Relaxed structures: β-Al1.5In0.25Ga0.25O3/β-Al1.5Ga0.5O3 on β-Al0.75Ga1.25O3(−201)

Each layer is strained to the substrate's lattice, and an alloy is one ordered cell. In a superlattice, the layers' middles were held while the interfaces relaxed.

A superlattice of the two layers (Al36Ga9In3O72), relaxed in r2SCAN:
120
Lattice="14.5304 0 0 0 2.991 0 5.8338 0 27.4586" pbc="T T T"
O 12.924 0 0.91
O 5.622 1.496 0.928
O 10.541 1.496 0.914
O 3.254 0 0.982
O 8.176 0 1.15
O 0.812 1.496 1.2
Al 14.521 0 1.69
Ga 7.277 1.496 1.71
Al 3.377 0 2.784
Ga 10.65 1.496 2.781
O 2.57 1.496 3.304
O 9.75 0 3.375
O 14.672 0 3.501
O 12.324 1.496 3.549
O 4.961 0 3.593
O 7.344 1.496 3.582
Al 13.011 0 4.479
Al 1.123 1.496 4.513
Al 5.654 1.496 4.53
Al 8.296 0 4.562
O 1.815 0 5.453
O 6.633 0 5.548
O 8.975 1.496 5.503
O 13.966 1.496 5.474
O 11.562 0 5.68
O 4.211 1.496 5.742
Al 3.399 0 6.242
Ga 10.651 1.496 6.245
Al 6.775 0 7.345
Ga 14.053 1.496 7.342
O 5.963 1.496 7.845
O 13.143 0 7.908
O 3.541 0 8.039
O 8.359 0 8.135
O 10.739 1.496 8.114
O 15.73 1.496 8.085
Al 16.409 0 9.026
Al 4.513 1.496 9.014
Al 11.666 0 9.071
Al 9.051 1.496 9.074
O 5.191 0 10.002
O 2.846 1.496 9.96
O 12.335 1.496 10.008
O 10.009 0 10.074
O 14.965 0 10.235
O 7.59 1.496 10.271
Ga 14.006 1.496 10.715
Al 6.787 0 10.792
Ga 3.138 1.496 11.79
Al 10.125 0 11.872
O 16.792 0 12.354
O 9.33 1.496 12.373
O 6.991 0 12.589
O 13.932 1.496 12.566
O 11.655 0 12.717
O 4.738 1.496 12.653
Al 5.379 0 13.614
In 15.091 0 13.586
Al 7.939 1.496 13.59
Al 12.31 1.496 13.663
O 8.586 0 14.564
O 6.306 1.496 14.592
O 13.22 0 14.707
O 3.928 0 14.799
O 15.83 1.496 14.796
O 10.907 1.496 14.875
Ga 17.54 1.496 15.333
Al 10.142 0 15.398
Al 6.513 1.496 16.38
Al 13.476 0 16.491
O 5.72 0 16.886
O 12.688 1.496 17.001
O 10.34 0 17.188
O 8.051 1.496 17.227
O 17.387 1.496 17.175
O 15.028 0 17.322
In 4.003 0 18.184
Al 8.723 0 18.191
Al 11.288 1.496 18.189
Al 15.701 1.496 18.259
O 11.944 0 19.178
O 9.656 1.496 19.179
O 16.623 0 19.295
O 7.31 0 19.406
O 4.715 1.496 19.4
O 14.291 1.496 19.479
Al 13.518 0 19.997
Ga 6.417 1.496 19.957
Al 9.895 1.496 20.966
Al 16.864 0 21.084
O 9.106 0 21.493
O 16.081 1.496 21.613
O 13.727 0 21.8
O 6.25 1.496 21.798
O 11.428 1.496 21.843
O 18.415 0 21.935
In 7.418 0 22.831
Al 12.111 0 22.795
Al 14.686 1.496 22.839
Al 19.091 1.496 22.869
O 15.354 0 23.782
O 13.031 1.496 23.847
O 5.504 0 23.921
O 10.691 0 24.001
O 8.142 1.496 24.055
O 17.7 1.496 24.104
Al 16.917 0 24.604
Ga 9.852 1.496 24.634
Al 5.769 0 25.709
Al 13.096 1.496 25.666
O 12.266 0 26.207
O 19.502 1.496 26.234
O 17.069 0 26.407
O 14.691 1.496 26.441
O 7.369 0 26.517
O 9.839 1.496 26.493
Al 10.781 0 27.449
Al 15.411 0 27.373
Al 8.087 1.496 27.431
Al 18.058 1.496 27.421
